Relaxed structures: Pnma TiSi(110) on Fm-3m CaS(100)

4 cells of TiSi(110) on 9 of CaS(100), with [1-1-2] along [011]; the film is strained by +2.2% and −4.2% in the plane and +0.6% along its normal. The learned potential PET-MAD placed the film on the substrate, for up to three pairs of terminations. DFT then relaxed up to 6 Å on each side of the interface, with the rest of the substrate held and the rest of the film rigid, and the same atoms of each slab alone.

The interface (63 Ca, 63 S, 64 Si and 64 Ti atoms), relaxed in r2SCAN+rVV10:
254
Lattice="-12.0579 0 0 -4.0193 -12.0579 0 0 0 44.8" pbc="T T F"
S -14.064 -10.05 6.75
S -10.045 -10.05 6.75
S -6.026 -10.05 6.75
S -14.064 -6.031 6.75
S -10.045 -6.031 6.75
S -6.026 -6.031 6.75
S -10.045 -2.012 6.75
S -6.026 -2.012 6.75
S -2.006 -2.012 6.75
Ca -12.054 -8.041 6.831
Ca -8.035 -8.041 6.831
Ca -4.016 -8.041 6.831
Ca -12.055 -4.022 6.831
Ca -8.035 -4.022 6.831
Ca -4.016 -4.022 6.831
Ca -12.054 -0.003 6.831
Ca -8.035 -0.003 6.831
Ca -4.016 -0.003 6.831
Ca -14.065 -10.049 9.589
Ca -10.046 -10.049 9.589
Ca -6.027 -10.049 9.589
S -12.057 -8.039 9.624
S -8.038 -8.039 9.624
S -4.019 -8.039 9.624
Ca -14.065 -6.03 9.589
Ca -10.046 -6.03 9.589
Ca -6.027 -6.03 9.589
S -12.057 -4.02 9.624
S -8.038 -4.02 9.624
S -4.019 -4.02 9.624
Ca -10.046 -2.01 9.589
Ca -6.027 -2.01 9.589
Ca -2.007 -2.01 9.589
S -8.038 -0.001 9.624
S -4.019 -0.001 9.624
S 0 -0.001 9.624
S -14.067 -10.048 12.447
S -10.048 -10.048 12.447
S -6.029 -10.048 12.447
Ca -12.058 -8.039 12.447
Ca -8.039 -8.039 12.447
Ca -4.019 -8.039 12.447
S -10.048 -6.029 12.447
S -6.029 -6.029 12.447
S -2.01 -6.029 12.447
Ca -12.058 -4.019 12.447
Ca -8.039 -4.019 12.447
Ca -4.019 -4.019 12.447
S -10.048 -2.01 12.447
S -6.029 -2.01 12.447
S -2.01 -2.01 12.447
Ca -8.039 0 12.447
Ca -4.019 0 12.447
Ca 0 0 12.447
Ca -14.067 -10.048 15.289
Ca -10.048 -10.048 15.289
Ca -6.029 -10.048 15.289
S -12.058 -8.039 15.289
S -8.039 -8.039 15.289
S -4.019 -8.039 15.289
Ca -10.048 -6.029 15.289
Ca -6.029 -6.029 15.289
Ca -2.01 -6.029 15.289
S -12.058 -4.019 15.289
S -8.039 -4.019 15.289
S -4.019 -4.019 15.289
Ca -10.048 -2.01 15.289
Ca -6.029 -2.01 15.289
Ca -2.01 -2.01 15.289
S -8.039 0 15.289
S -4.019 0 15.289
S 0 0 15.289
S -14.067 -10.048 18.131
S -10.048 -10.048 18.131
S -6.029 -10.048 18.131
Ca -12.058 -8.039 18.131
Ca -8.039 -8.039 18.131
Ca -4.019 -8.039 18.131
S -10.048 -6.029 18.131
S -6.029 -6.029 18.131
S -2.01 -6.029 18.131
Ca -12.058 -4.019 18.131
Ca -8.039 -4.019 18.131
Ca -4.019 -4.019 18.131
S -10.048 -2.01 18.131
S -6.029 -2.01 18.131
S -2.01 -2.01 18.131
Ca -8.039 0 18.131
Ca -4.019 0 18.131
Ca 0 0 18.131
S -8.03 -12.046 20.916
Ca -6.04 -10.043 20.936
S -4.027 -8.062 20.924
S -8.017 -3.992 20.94
Ca -6.02 -1.983 20.943
Ca -14.067 -10.079 20.972
Ca -10.054 -10.036 20.956
S -12.067 -8.016 20.966
S -8.036 -8.026 21.01
Ca -2.03 -6.056 20.958
Ca -10.037 -6.011 20.991
Ca -6.029 -6.027 20.955
S -12.092 -4.057 20.951
S -4.019 -4.021 20.999
Ca -10.06 -2.034 20.988
Ca -2.019 -2.02 20.961
S -8.05 -0.026 21.003
S -0.017 -0.009 20.971
Ca -7.995 -12.012 23.672
S -10.026 -10.017 23.686
Ca -4.082 -8.09 23.681
S -5.993 -6.002 23.705
Ca -12.201 -4.025 23.741
Ca -7.891 -4.001 23.709
S -2.054 -2.02 23.744
S -14.13 -10.107 23.761
Ca -11.98 -8.137 23.765
S -10.087 -2.196 23.837
S -5.995 -1.849 23.842
Ca -12.016 -0.122 23.809
Ca -12.142 -11.99 23.896
S -6.043 -10.05 23.879
Ca -8.078 -7.931 23.943
S -14.107 -6.22 23.944
S -10.046 -5.865 23.872
Ca -4.013 -4.027 23.883
Ti -9.865 -4.328 26.243
Ti -5.858 -10.266 26.308
Ti -13.941 -7.072 26.325
Ti -5.814 -1.43 26.279
Si -8.278 -11.257 26.564
Si -4.249 -8.117 26.63
Si -12.254 -5.067 26.644
Si -8.24 -2.194 26.552
Si -12.428 -9.097 26.784
Si -8.342 -6.222 26.797
Si -4.314 -3.284 26.82
Si -0.349 -0.156 26.81
Ti -14.895 -10.175 27.269
Ti -2.829 -1.207 27.31
Ti -10.87 -7.141 27.373
Ti -6.845 -4.206 27.375
Ti -10.304 -10.218 27.822
Si -12.704 -11.215 27.941
Ti -6.284 -7.226 27.897
Ti -2.229 -4.197 27.935
Ti -10.267 -1.167 27.851
Si -8.693 -8.247 27.972
Si -4.653 -5.278 28.007
Si -12.681 -2.22 27.977
Si -5.033 -9.316 28.509
Si -13.048 -6.28 28.537
Si -9.052 -3.298 28.469
Si -5.053 -0.299 28.471
Ti -7.393 -10.234 28.883
Ti -3.334 -7.211 28.935
Ti -11.374 -4.19 28.933
Ti -7.396 -1.19 28.886
Ti -4.784 -11.717 29.349
Ti -12.812 -8.692 29.358
Ti -8.795 -5.706 29.355
Ti -4.787 -2.698 29.352
Si -15.147 -9.622 29.781
Si -11.128 -6.597 29.82
Si -7.128 -3.588 29.808
Si -3.106 -0.578 29.783
Si -11.49 -10.731 30.023
Si -11.483 -1.678 30.038
Si -7.474 -7.731 30.055
Si -3.451 -4.707 30.069
Ti -13.924 -11.704 30.431
Ti -9.911 -8.699 30.44
Ti -5.888 -5.684 30.449
Ti -1.863 -2.658 30.439
Ti -9.357 -11.708 30.953
Ti -5.329 -8.694 30.971
Ti -13.363 -5.668 30.988
Ti -9.351 -2.658 30.96
Si -7.801 -9.686 31.354
Si -3.782 -6.665 31.369
Si -11.817 -3.635 31.366
Si -7.8 -0.629 31.352
Si -4.074 -10.786 31.653
Si -12.116 -7.772 31.665
Si -8.099 -4.757 31.659
Si -4.077 -1.741 31.651
Ti -6.424 -11.685 32.077
Ti -14.463 -8.671 32.077
Ti -10.444 -5.656 32.077
Ti -6.424 -2.642 32.077
Ti -11.852 -10.173 32.537
Ti -7.833 -7.158 32.537
Ti -3.814 -4.144 32.537
Ti -11.852 -1.129 32.537
Si -14.198 -11.062 32.966
Si -10.179 -8.047 32.966
Si -6.159 -5.033 32.966
Si -2.14 -2.018 32.966
Si -6.459 -9.148 33.229
Si -2.439 -6.134 33.229
Si -10.478 -3.119 33.229
Si -6.459 -0.105 33.229
Ti -8.932 -10.132 33.607
Ti -4.913 -7.117 33.607
Ti -12.952 -4.103 33.607
Ti -8.932 -1.088 33.607
Ti -4.362 -10.135 34.162
Ti -12.401 -7.121 34.162
Ti -8.382 -4.106 34.162
Ti -4.362 -1.092 34.162
Si -6.805 -11.094 34.549
Si -2.785 -8.079 34.549
Si -10.824 -5.065 34.549
Si -6.805 -2.05 34.549
Si -11.186 -9.204 34.786
Si -7.167 -6.189 34.786
Si -3.147 -3.175 34.786
Si -11.186 -0.161 34.786
Ti -13.521 -10.082 35.258
Ti -9.502 -7.068 35.258
Ti -5.483 -4.053 35.258
Ti -1.463 -1.039 35.258
Ti -10.911 -11.591 35.673
Ti -6.892 -8.577 35.673
Ti -2.872 -5.562 35.673
Ti -10.911 -2.548 35.673
Si -9.247 -9.501 36.051
Si -5.227 -6.487 36.051
Si -1.208 -3.472 36.051
Si -9.247 -0.458 36.051
Si -5.6 -10.535 36.627
Si -13.638 -7.521 36.627
Si -9.619 -4.506 36.627
Si -5.6 -1.492 36.627
Ti -8 -11.569 36.726
Ti -3.981 -8.554 36.726
Ti -12.019 -5.54 36.726
Ti -8 -2.525 36.726
Ti -15.449 -11.576 37.214
Ti -11.43 -8.562 37.214
Ti -7.41 -5.548 37.214
Ti -3.391 -2.533 37.214
Si -13.931 -9.533 37.852
Si -9.912 -6.518 37.852
Si -5.892 -3.504 37.852
Si -1.873 -0.489 37.852
Ti -12.412 -11.475 38.108
Si -9.996 -10.534 38.066
Ti -8.393 -8.461 38.108
Si -5.976 -7.519 38.066
Ti -4.373 -5.447 38.108
Si -1.957 -4.504 38.066
Ti -12.412 -2.432 38.108
Si -9.996 -1.49 38.066

The strained slab of Pnma TiSi(110) alone (64 Si and 64 Ti atoms), relaxed in r2SCAN+rVV10:
128
Lattice="-12.0579 0 0 -4.0193 -12.0579 0 0 0 25.6" pbc="T T F"
Si -8.333 -11.242 7.016
Ti -5.902 -10.315 6.962
Si -4.314 -8.228 7.016
Ti -13.941 -7.301 6.962
Si -12.352 -5.213 7.016
Ti -9.921 -4.286 6.962
Si -8.333 -2.199 7.016
Ti -5.902 -1.272 6.962
Si -12.409 -9.218 7.233
Si -8.39 -6.204 7.233
Si -4.371 -3.189 7.233
Si -0.351 -0.175 7.233
Ti -14.934 -10.197 7.854
Ti -10.915 -7.183 7.854
Ti -6.896 -4.168 7.854
Ti -2.877 -1.154 7.854
Ti -10.303 -10.198 8.352
Ti -6.284 -7.184 8.352
Ti -2.265 -4.169 8.352
Ti -10.303 -1.155 8.352
Si -12.718 -11.227 8.466
Si -8.699 -8.213 8.466
Si -4.679 -5.199 8.466
Si -12.718 -2.184 8.466
Si -5.049 -9.27 9.033
Si -13.088 -6.255 9.033
Si -9.068 -3.241 9.033
Si -5.049 -0.226 9.033
Ti -7.396 -10.202 9.385
Ti -3.377 -7.187 9.386
Ti -11.415 -4.173 9.386
Ti -7.396 -1.158 9.385
Ti -4.801 -11.696 9.845
Ti -12.84 -8.681 9.845
Ti -8.821 -5.667 9.845
Ti -4.801 -2.652 9.845
Si -15.176 -9.584 10.307
Si -11.156 -6.57 10.307
Si -7.137 -3.556 10.307
Si -3.118 -0.541 10.307
Si -11.504 -10.701 10.538
Si -7.484 -7.686 10.538
Si -3.465 -4.672 10.538
Si -11.503 -1.657 10.538
Ti -13.945 -11.675 10.93
Ti -9.925 -8.661 10.93
Ti -5.906 -5.646 10.93
Ti -1.887 -2.632 10.93
Ti -9.369 -11.668 11.481
Ti -5.349 -8.654 11.481
Ti -13.388 -5.639 11.481
Ti -9.369 -2.625 11.481
Si -7.818 -9.641 11.852
Si -3.798 -6.627 11.852
Si -11.837 -3.613 11.852
Si -7.818 -0.598 11.852
Si -4.099 -10.755 12.156
Si -12.138 -7.741 12.156
Si -8.118 -4.726 12.156
Si -4.099 -1.712 12.156
Ti -6.446 -11.65 12.574
Ti -14.485 -8.636 12.574
Ti -10.465 -5.621 12.574
Ti -6.446 -2.607 12.574
Ti -11.874 -10.137 13.034
Ti -7.855 -7.123 13.034
Ti -3.836 -4.108 13.034
Ti -11.874 -1.094 13.034
Si -14.22 -11.027 13.463
Si -10.2 -8.012 13.463
Si -6.181 -4.998 13.463
Si -2.162 -1.983 13.463
Si -6.48 -9.113 13.726
Si -2.461 -6.098 13.726
Si -10.5 -3.084 13.726
Si -6.48 -0.069 13.726
Ti -8.954 -10.097 14.104
Ti -4.935 -7.082 14.104
Ti -12.973 -4.068 14.104
Ti -8.954 -1.053 14.104
Ti -4.384 -10.1 14.659
Ti -12.423 -7.086 14.659
Ti -8.403 -4.071 14.659
Ti -4.384 -1.057 14.659
Si -6.826 -11.059 15.046
Si -2.807 -8.044 15.046
Si -10.846 -5.03 15.046
Si -6.826 -2.015 15.046
Si -11.208 -9.169 15.283
Si -7.188 -6.154 15.283
Si -3.169 -3.14 15.283
Si -11.208 -0.125 15.283
Ti -13.543 -10.047 15.755
Ti -9.524 -7.032 15.755
Ti -5.504 -4.018 15.755
Ti -1.485 -1.004 15.755
Ti -10.933 -11.556 16.17
Ti -6.913 -8.542 16.17
Ti -2.894 -5.527 16.17
Ti -10.933 -2.513 16.17
Si -9.268 -9.466 16.548
Si -5.249 -6.451 16.548
Si -1.23 -3.437 16.548
Si -9.268 -0.423 16.548
Si -5.621 -10.5 17.124
Si -13.66 -7.486 17.124
Si -9.64 -4.471 17.124
Si -5.621 -1.457 17.124
Ti -8.021 -11.533 17.223
Ti -4.002 -8.519 17.223
Ti -12.041 -5.504 17.223
Ti -8.021 -2.49 17.223
Ti -15.471 -11.541 17.712
Ti -11.451 -8.527 17.712
Ti -7.432 -5.512 17.712
Ti -3.413 -2.498 17.712
Si -13.952 -9.498 18.349
Si -9.933 -6.483 18.349
Si -5.914 -3.469 18.349
Si -1.895 -0.454 18.349
Ti -12.434 -11.44 18.606
Si -10.017 -10.498 18.564
Ti -8.414 -8.426 18.606
Si -5.998 -7.484 18.564
Ti -4.395 -5.411 18.606
Si -1.979 -4.469 18.564
Ti -12.434 -2.397 18.606
Si -10.017 -1.455 18.564

The interface (63 Ca, 63 S, 64 Si and 64 Ti atoms), relaxed in r2SCAN+rVV10:
254
Lattice="-12.0579 0 0 -4.0193 -12.0579 0 0 0 44.8" pbc="T T F"
S -14.064 -10.05 6.645
S -10.045 -10.05 6.645
S -6.026 -10.05 6.645
S -14.064 -6.031 6.645
S -10.045 -6.031 6.645
S -6.026 -6.031 6.645
S -10.045 -2.012 6.645
S -6.026 -2.012 6.645
S -2.006 -2.012 6.645
Ca -12.054 -8.041 6.727
Ca -8.035 -8.041 6.727
Ca -4.016 -8.041 6.727
Ca -12.055 -4.022 6.727
Ca -8.035 -4.022 6.727
Ca -4.016 -4.022 6.727
Ca -12.054 -0.003 6.727
Ca -8.035 -0.003 6.727
Ca -4.016 -0.003 6.727
Ca -14.065 -10.049 9.485
Ca -10.046 -10.049 9.485
Ca -6.027 -10.049 9.485
S -12.057 -8.039 9.52
S -8.038 -8.039 9.52
S -4.019 -8.039 9.52
Ca -14.065 -6.03 9.485
Ca -10.046 -6.03 9.485
Ca -6.027 -6.03 9.485
S -12.057 -4.02 9.52
S -8.038 -4.02 9.52
S -4.019 -4.02 9.52
Ca -10.046 -2.01 9.485
Ca -6.027 -2.01 9.485
Ca -2.007 -2.01 9.485
S -8.038 -0.001 9.52
S -4.019 -0.001 9.52
S 0 -0.001 9.52
S -14.067 -10.048 12.343
S -10.048 -10.048 12.343
S -6.029 -10.048 12.343
Ca -12.058 -8.039 12.343
Ca -8.039 -8.039 12.343
Ca -4.019 -8.039 12.343
S -10.048 -6.029 12.343
S -6.029 -6.029 12.343
S -2.01 -6.029 12.343
Ca -12.058 -4.019 12.343
Ca -8.039 -4.019 12.343
Ca -4.019 -4.019 12.343
S -10.048 -2.01 12.343
S -6.029 -2.01 12.343
S -2.01 -2.01 12.343
Ca -8.039 0 12.343
Ca -4.019 0 12.343
Ca 0 0 12.343
Ca -14.067 -10.048 15.185
Ca -10.048 -10.048 15.185
Ca -6.029 -10.048 15.185
S -12.058 -8.039 15.185
S -8.039 -8.039 15.185
S -4.019 -8.039 15.185
Ca -10.048 -6.029 15.185
Ca -6.029 -6.029 15.185
Ca -2.01 -6.029 15.185
S -12.058 -4.019 15.185
S -8.039 -4.019 15.185
S -4.019 -4.019 15.185
Ca -10.048 -2.01 15.185
Ca -6.029 -2.01 15.185
Ca -2.01 -2.01 15.185
S -8.039 0 15.185
S -4.019 0 15.185
S 0 0 15.185
S -14.067 -10.048 18.027
S -10.048 -10.048 18.027
S -6.029 -10.048 18.027
Ca -12.058 -8.039 18.027
Ca -8.039 -8.039 18.027
Ca -4.019 -8.039 18.027
S -10.048 -6.029 18.027
S -6.029 -6.029 18.027
S -2.01 -6.029 18.027
Ca -12.058 -4.019 18.027
Ca -8.039 -4.019 18.027
Ca -4.019 -4.019 18.027
S -10.048 -2.01 18.027
S -6.029 -2.01 18.027
S -2.01 -2.01 18.027
Ca -8.039 0 18.027
Ca -4.019 0 18.027
Ca 0 0 18.027
S -8.029 -12.044 20.793
Ca -6.037 -10.021 20.849
S -4.013 -8.023 20.769
Ca -1.991 -5.971 20.834
S -12.036 -3.991 20.784
S -8.101 -4.04 20.842
Ca -6.072 -2.039 20.772
S -12.075 -12.044 20.884
Ca -14.087 -10.081 20.895
Ca -10.066 -10.056 20.919
S -12.104 -8.074 20.923
S -8.045 -8.077 20.932
Ca -10.066 -6.105 20.892
Ca -6.062 -6 20.879
S -4.018 -4.004 20.906
Ca -10.04 -1.97 20.866
Ca -2.025 -2.005 20.879
S -4.054 -12.044 20.962
Ca -3.926 -7.836 23.414
Ca -12.052 -3.871 23.482
S -6.077 -2.068 23.464
Ca -4.058 -0.14 23.474
Ca -8.105 -4.172 23.648
S -10.128 -6.237 23.713
S -6.056 -5.992 23.683
S -13.952 -5.832 23.667
S -10.003 -1.991 23.734
Ca -12.155 -12.011 23.805
S -14.171 -10.061 23.823
Ca -12.128 -8.14 23.815
S -2.043 -1.923 23.819
S -10.025 -10.271 23.863
S -5.943 -9.778 23.873
Ca -4.064 -12.042 23.962
Ca -8.131 -8.037 23.979
Ca -4.062 -3.981 24.006
Si -6.85 -1.874 25.641
Si -6.916 -10.786 25.801
Si -11.124 -4.352 26.041
Si -3.105 -7.432 26.068
Ti -9.258 -11.525 26.246
Ti -13.333 -5.582 26.181
Ti -9.278 -2.49 26.158
Ti -5.236 -8.668 26.285
Ti -14.574 -9.984 26.523
Ti -2.45 -1.136 26.533
Ti -10.593 -6.909 26.641
Ti -6.513 -4.146 26.81
Si -4.808 -2.008 26.809
Si -4.797 -11.093 26.869
Si -12.909 -7.968 26.868
Si -8.904 -4.941 26.882
Si -13.206 -12.04 27.13
Si -9.203 -8.975 27.138
Si -5.07 -6.148 27.121
Si -13.097 -3.121 27.114
Ti -11.635 -9.96 27.722
Ti -7.591 -6.96 27.737
Ti -3.575 -4.024 27.749
Ti -11.616 -1.009 27.762
Ti -7.03 -0.958 28.15
Ti -7.068 -10.034 28.182
Ti -2.992 -7 28.443
Ti -11.019 -3.956 28.448
Si -9.545 -10.943 28.615
Si -9.491 -1.905 28.607
Si -5.527 -7.976 28.666
Si -13.526 -4.94 28.654
Si -1.787 -0.085 28.85
Si -13.84 -9.131 28.873
Si -9.808 -6.093 28.902
Si -5.779 -3.044 28.9
Ti -4.158 -10.006 29.282
Ti -12.182 -6.986 29.294
Ti -8.144 -3.96 29.282
Ti -4.157 -0.946 29.26
Ti -13.578 -11.514 29.743
Ti -9.559 -8.498 29.749
Ti -5.535 -5.481 29.724
Ti -1.516 -2.47 29.734
Si -11.918 -9.389 30.207
Si -7.889 -6.38 30.213
Si -3.87 -3.36 30.207
Si -11.923 -0.344 30.205
Si -8.188 -10.519 30.47
Si -4.205 -7.508 30.54
Si -12.23 -4.477 30.543
Si -8.158 -1.454 30.465
Ti -10.666 -11.479 30.867
Ti -6.664 -8.487 30.89
Ti -2.638 -5.467 30.897
Ti -10.66 -2.435 30.879
Ti -6.087 -11.527 31.396
Ti -14.126 -8.512 31.396
Ti -10.107 -5.498 31.396
Ti -6.087 -2.483 31.396
Si -4.548 -9.483 31.798
Si -12.587 -6.469 31.798
Si -8.568 -3.454 31.798
Si -4.548 -0.44 31.798
Si -12.89 -10.593 32.078
Si -8.871 -7.578 32.078
Si -4.852 -4.564 32.078
Si -0.833 -1.549 32.078
Ti -15.237 -11.482 32.505
Ti -11.218 -8.468 32.505
Ti -7.198 -5.454 32.505
Ti -3.179 -2.439 32.505
Ti -8.609 -9.977 32.941
Ti -4.589 -6.963 32.941
Ti -12.628 -3.948 32.941
Ti -8.609 -0.933 32.941
Si -10.952 -10.859 33.374
Si -6.933 -7.845 33.374
Si -2.914 -4.83 33.374
Si -10.953 -1.816 33.374
Si -7.22 -11.953 33.643
Si -3.201 -8.938 33.643
Si -11.24 -5.924 33.643
Si -7.22 -2.91 33.643
Ti -5.689 -9.911 34.079
Ti -13.727 -6.896 34.079
Ti -9.708 -3.882 34.079
Ti -5.689 -0.867 34.079
Ti -13.164 -9.932 34.582
Ti -9.145 -6.917 34.582
Ti -5.126 -3.903 34.582
Ti -1.106 -0.888 34.582
Si -15.606 -10.887 34.948
Si -11.586 -7.872 34.948
Si -7.567 -4.858 34.948
Si -3.548 -1.843 34.948
Si -11.924 -12.024 35.233
Si -7.904 -9.01 35.233
Si -3.885 -5.995 35.233
Si -11.924 -2.981 35.233
Ti -10.261 -9.898 35.651
Ti -6.242 -6.883 35.651
Ti -2.222 -3.869 35.651
Ti -10.261 -0.854 35.651
Ti -7.685 -11.394 36.048
Ti -3.665 -8.38 36.048
Ti -11.704 -5.365 36.048
Ti -7.685 -2.351 36.048
Si -6.037 -9.3 36.676
Si -14.076 -6.286 36.676
Si -10.057 -3.271 36.676
Si -6.037 -0.257 36.676
Si -14.46 -10.313 37.04
Si -10.441 -7.299 37.04
Si -6.421 -4.284 37.04
Si -2.402 -1.27 37.04
Ti -4.756 -11.407 37.074
Ti -12.795 -8.393 37.074
Ti -8.776 -5.378 37.074
Ti -4.756 -2.364 37.074
Ti -12.243 -11.28 37.604
Ti -8.224 -8.266 37.604
Ti -4.204 -5.252 37.604
Ti -12.243 -2.237 37.604
Si -10.559 -9.34 38.196
Si -6.54 -6.326 38.196
Si -2.52 -3.311 38.196
Si -10.559 -0.297 38.196

The strained slab of Pnma TiSi(110) alone (64 Si and 64 Ti atoms), relaxed in r2SCAN+rVV10:
128
Lattice="-12.0579 0 0 -4.0193 -12.0579 0 0 0 25.6" pbc="T T F"
Si -6.885 -10.568 6.531
Si -2.865 -7.555 6.531
Si -10.904 -4.54 6.531
Si -6.885 -1.525 6.531
Ti -9.189 -11.638 7.124
Ti -5.169 -8.624 7.124
Ti -13.208 -5.609 7.124
Ti -9.189 -2.595 7.124
Ti -14.654 -10.032 7.611
Ti -10.634 -7.018 7.612
Ti -6.615 -4.003 7.612
Ti -2.596 -0.989 7.612
Si -4.9 -11.066 7.684
Si -12.938 -8.052 7.684
Si -8.919 -5.038 7.684
Si -4.9 -2.023 7.684
Si -9.224 -9.077 7.968
Si -5.205 -6.062 7.968
Si -1.185 -3.047 7.968
Si -9.224 -0.033 7.968
Ti -11.678 -10.016 8.604
Ti -7.659 -7.002 8.604
Ti -3.64 -3.987 8.604
Ti -11.678 -0.973 8.604
Ti -7.078 -9.999 9.076
Ti -3.058 -6.985 9.075
Ti -11.097 -3.97 9.075
Ti -7.078 -0.956 9.076
Si -9.566 -10.957 9.475
Si -5.547 -7.943 9.474
Si -13.586 -4.928 9.474
Si -9.566 -1.914 9.474
Si -13.863 -9.061 9.766
Si -9.844 -6.046 9.767
Si -5.825 -3.032 9.767
Si -1.805 -0.018 9.767
Ti -4.177 -9.967 10.138
Ti -12.216 -6.953 10.138
Ti -8.197 -3.938 10.138
Ti -4.177 -0.924 10.138
Ti -13.617 -11.483 10.589
Ti -9.598 -8.469 10.589
Ti -5.579 -5.454 10.589
Ti -1.559 -2.44 10.589
Si -11.945 -9.357 11.068
Si -7.926 -6.343 11.068
Si -3.906 -3.329 11.068
Si -11.945 -0.314 11.068
Si -8.222 -10.478 11.33
Si -4.202 -7.463 11.33
Si -12.241 -4.449 11.33
Si -8.222 -1.434 11.33
Ti -10.705 -11.455 11.727
Ti -6.686 -8.44 11.727
Ti -2.666 -5.426 11.727
Ti -10.705 -2.412 11.727
Ti -6.123 -11.485 12.245
Ti -14.161 -8.471 12.245
Ti -10.142 -5.456 12.245
Ti -6.123 -2.442 12.245
Si -4.583 -9.441 12.646
Si -12.622 -6.427 12.646
Si -8.603 -3.413 12.646
Si -4.583 -0.398 12.646
Si -12.926 -10.551 12.927
Si -8.906 -7.536 12.927
Si -4.887 -4.522 12.927
Si -0.868 -1.508 12.927
Ti -15.272 -11.441 13.354
Ti -11.253 -8.426 13.354
Ti -7.233 -5.412 13.354
Ti -3.214 -2.397 13.354
Ti -8.644 -9.935 13.79
Ti -4.625 -6.921 13.79
Ti -12.663 -3.906 13.79
Ti -8.644 -0.892 13.79
Si -10.988 -10.817 14.222
Si -6.968 -7.803 14.222
Si -2.949 -4.788 14.222
Si -10.988 -1.774 14.222
Si -7.255 -11.911 14.492
Si -3.236 -8.897 14.492
Si -11.275 -5.882 14.492
Si -7.255 -2.868 14.492
Ti -5.724 -9.869 14.928
Ti -13.762 -6.854 14.928
Ti -9.743 -3.84 14.928
Ti -5.724 -0.825 14.928
Ti -13.199 -9.89 15.431
Ti -9.18 -6.876 15.431
Ti -5.161 -3.861 15.431
Ti -1.141 -0.847 15.431
Si -15.641 -10.845 15.797
Si -11.622 -7.83 15.797
Si -7.602 -4.816 15.797
Si -3.583 -1.802 15.797
Si -11.959 -11.983 16.082
Si -7.939 -8.968 16.082
Si -3.92 -5.954 16.082
Si -11.959 -2.939 16.082
Ti -10.296 -9.856 16.5
Ti -6.277 -6.842 16.5
Ti -2.257 -3.827 16.5
Ti -10.296 -0.813 16.5
Ti -7.72 -11.353 16.896
Ti -3.7 -8.338 16.896
Ti -11.739 -5.324 16.896
Ti -7.72 -2.309 16.896
Si -6.072 -9.259 17.524
Si -14.111 -6.244 17.524
Si -10.092 -3.23 17.524
Si -6.072 -0.215 17.524
Ti -4.791 -11.365 17.923
Si -14.495 -10.271 17.888
Ti -12.83 -8.351 17.923
Si -10.476 -7.257 17.888
Ti -8.811 -5.336 17.923
Si -6.456 -4.242 17.888
Ti -4.791 -2.322 17.923
Si -2.437 -1.228 17.888
Ti -12.278 -11.239 18.453
Ti -8.259 -8.224 18.453
Ti -4.239 -5.21 18.453
Ti -12.278 -2.195 18.453
Si -10.594 -9.298 19.045
Si -6.575 -6.284 19.045
Si -2.555 -3.269 19.045
Si -10.594 -0.255 19.045
